Relaxed surfaces of Al7Sb2Te8 (P1)

Miller indices refer to the conventional cell with roughly a = 7.3 Å, b = 21.2 Å, c = 7.3 Å, alpha = 90.0°, beta = 109.0°, gamma = 90.0°. A slab's termination, or an adsorbate's site, needn't be the most stable one. Unless it was free, the lattice is the bulk crystal's, which may come from another functional.

A (010) slab (14 Al, 4 Sb and 16 Te atoms), relaxed in r2SCAN+rVV10 with the first 20 atoms held:
34
Lattice="7.2874 0 0 -2.5089 6.869 0 0 0 33.6461" pbc="T T F"
Te 4.717 4.126 11.437
Al 4.831 6.67 11.39
Te 2.445 0.969 11.471
Te 6.111 0.918 13.483
Te 1.003 4.169 13.508
Al 1.162 6.707 13.563
Te 4.784 4.105 15.549
Al 4.793 6.735 15.599
Sb 2.444 0.892 15.686
Al 2.184 3.553 15.687
Al 3.626 0.104 17.944
Te 6.238 0.668 17.863
Al 5.839 3.321 17.887
Te 1.046 4.293 18.006
Sb 2.612 1.434 20.018
Sb 4.278 3.819 19.973
Te 6.293 0.65 22.026
Al 5.89 3.286 22.028
Al 3.67 0.14 22.085
Te 1.093 4.315 22.071
Te 4.958 4.345 7.013
Te 2.368 0.791 7.21
Al 2.865 3.199 7.791
Te 6.186 0.82 9.193
Al 3.666 0.041 9.304
Al 5.941 3.507 9.261
Te 1.208 4.269 9.507
Sb 4.753 4.193 24.278
Te 2.556 0.838 24.434
Al 2.197 3.467 24.364
Al -2.451 6.844 24.364
Al -0.881 3.016 25.952
Te 6.121 0.589 26.554
Te 1.165 4.354 26.558

A (010) slab (14 Al, 4 Sb and 16 Te atoms), relaxed in r2SCAN+rVV10 with the first 20 atoms held:
34
Lattice="7.2874 0 0 -2.5089 6.869 0 0 0 33.6129" pbc="T T F"
Te 6.238 0.668 11.52
Al 5.839 3.321 11.544
Al 3.626 0.104 11.601
Te 1.046 4.293 11.663
Sb 4.278 3.819 13.63
Sb 2.612 1.434 13.675
Al 3.67 0.14 15.742
Te 6.293 0.65 15.683
Al 5.89 3.286 15.685
Te 1.093 4.315 15.728
Sb 4.801 4.21 17.94
Al 0.008 0.002 18.029
Al 2.272 3.428 17.961
Te 2.539 0.809 18.083
Al 6.008 3.134 20.063
Te 1.102 4.347 20.148
Te 6.024 0.594 20.163
Te 4.792 4.302 22.142
Te 2.299 0.646 22.177
Al 2.373 3.194 22.215
Te 6.251 0.812 6.999
Te 0.985 4.215 7.171
Al 1.571 6.613 7.689
Te 4.788 4.118 9.201
Al 4.734 6.765 9.201
Al 2.203 3.552 9.35
Sb 2.403 0.896 9.355
Te 6.072 0.758 24.128
Al 6.008 3.397 24.322
Al 3.509 0.022 24.358
Te 1.235 4.202 24.421
Al -2.075 6.557 25.847
Te 4.712 4.148 26.417
Te 2.525 0.846 26.61

A (10-1) slab (28 Al, 8 Sb and 32 Te atoms), relaxed in r2SCAN+rVV10 with the first 26 atoms held:
68
Lattice="8.3676 0 0 -0.0755 21.3452 0 0 0 26.1602" pbc="T T F"
Te 8.283 19.366 11.44
Te 0.036 2.085 11.466
Te 0.067 6.505 11.454
Te 4.244 14.842 11.544
Te 8.157 14.867 11.476
Te -0.015 10.775 11.646
Te 4.003 6.52 11.656
Te 4.162 10.556 11.672
Te 4.203 2.04 11.846
Te 4.111 19.222 11.791
Al -0.042 17.047 12.797
Al 8.349 4.319 12.94
Al 4.243 4.387 13.038
Al 4.06 16.959 13.122
Al 8.214 8.573 13.156
Al 4.028 12.749 13.191
Sb 6.905 0.033 14.358
Sb 1.372 21.333 14.364
Te 2.137 8.5 14.509
Te 6.353 12.83 14.488
Sb 6.289 17.046 14.531
Sb 2.067 4.298 14.569
Te 6.081 8.535 14.55
Te 1.875 12.797 14.551
Te 1.896 16.908 14.617
Te 6.351 4.44 14.655
Te 6.105 11.929 7.96
Te 3.216 4.341 8.21
Sb 1.991 17.008 8.31
Te 5.695 17.167 8.343
Sb 2.726 0.017 8.399
Sb 6.052 4.152 8.42
Te 1.583 8.59 8.403
Al 7.955 13.617 8.359
Sb 5.554 21.313 8.4
Te 5.776 8.106 8.535
Te 2.102 12.8 8.571
Al 7.934 16.116 8.82
Al 3.387 6.916 9.071
Al 2.152 19.132 9.911
Al 6.024 19.167 9.9
Al 6.104 2.022 9.99
Al 2.368 2.171 9.956
Al 6.233 10.371 9.989
Al 2.075 10.577 10.005
Al 2.084 15.055 10.058
Al 6.169 6.124 10.19
Al 6.371 2.072 15.928
Al 1.873 1.987 16.015
Al 2.165 10.749 16.049
Al 6.105 10.676 16.016
Al 1.67 19.33 16.043
Al 6.474 19.371 16.05
Al 2.014 6.539 16.246
Al 6.346 14.703 16.292
Al 4.237 16.962 16.423
Te 4.056 19.34 17.382
Te 4.175 1.876 17.477
Te 4.355 6.579 17.451
Te 8.291 11.11 17.601
Te 8.205 6.732 17.696
Te 4.143 10.604 17.692
Te 4.201 14.869 17.726
Al 3.346 4.34 17.815
Te -0.032 13.907 17.828
Te 8.257 18.662 17.801
Te 8.23 2.086 17.858
Al 0.836 4.479 18.079
